Relaxed crystal structures

MgRh6Sb4 (P-6m2), relaxed in r2SCAN:
{"group": "P-6m2", "cell": {"a": 7.693, "c": 3.811}, "sites": [["Mg", "1a", 0, 0, 0], ["Rh", "3j", 0.5342, 0.4658, 0], ["Rh", "3k", 0.1957, 0.8043, 0.5], ["Sb", "1c", "1/3", "2/3", 0], ["Sb", "3k", 0.8128, 0.1872, 0.5]]}

Rh6BeP4 (P-43m), relaxed in r2SCAN:
{"group": "P-43m", "cell": {"a": 5.426}, "sites": [["Be", "1a", 0, 0, 0], ["Rh", "3c", 0, 0.5, 0.5], ["Rh", "3d", 0.5, 0, 0], ["P", "4e", 0.2509, 0.2509, 0.2509]]}

BaRh6As4 (I4/mmm), relaxed in r2SCAN:
{"group": "I4/mmm", "cell": {"a": 4.037, "c": 24.37}, "sites": [["Ba", "2a", 0, 0, 0], ["Rh", "8g", 0, 0.5, 0.1319], ["Rh", "4d", 0, 0.5, 0.25], ["As", "4e", 0, 0, 0.1919], ["As", "4e", 0, 0, 0.4227]]}

BaRh6Bi4 (P-6m2), relaxed in r2SCAN:
{"group": "P-6m2", "cell": {"a": 7.808, "c": 4.247}, "sites": [["Ba", "1a", 0, 0, 0], ["Rh", "3j", 0.5378, 0.4622, 0], ["Rh", "3k", 0.2064, 0.7936, 0.5], ["Bi", "1c", "1/3", "2/3", 0], ["Bi", "3k", 0.8079, 0.1921, 0.5]]}

MgRh6Sb4 (P-6m2), relaxed in r2SCAN:
{"group": "P-6m2", "cell": {"a": 7.857, "c": 3.788}, "sites": [["Mg", "1b", 0, 0, 0.5], ["Rh", "3j", 0.5343, 0.4657, 0], ["Rh", "3k", 0.1979, 0.8021, 0.5], ["Sb", "1c", "1/3", "2/3", 0], ["Sb", "3k", 0.8057, 0.1943, 0.5]]}

BaRh6Sb4 (I4mm), relaxed in r2SCAN:
{"group": "I4mm", "cell": {"a": 4.435, "c": 22.888}, "sites": [["Ba", "2a", 0, 0, 0], ["Rh", "4b", 0, 0.5, 0.1248], ["Rh", "4b", 0, 0.5, 0.2506], ["Rh", "2a", 0, 0, 0.8165], ["Rh", "2a", 0, 0, 0.4386], ["Sb", "2a", 0, 0, 0.5626], ["Sb", "2a", 0, 0, 0.1894], ["Sb", "4b", 0, 0.5, 0.3753]]}

SrRh6As4 (I4mm), relaxed in r2SCAN:
{"group": "I4mm", "cell": {"a": 4.136, "c": 22.134}, "sites": [["Sr", "2a", 0, 0, 0], ["Rh", "4b", 0, 0.5, 0.1194], ["Rh", "4b", 0, 0.5, 0.2465], ["Rh", "2a", 0, 0, 0.8226], ["Rh", "2a", 0, 0, 0.439], ["As", "2a", 0, 0, 0.558], ["As", "2a", 0, 0, 0.1858], ["As", "4b", 0, 0.5, 0.3787]]}
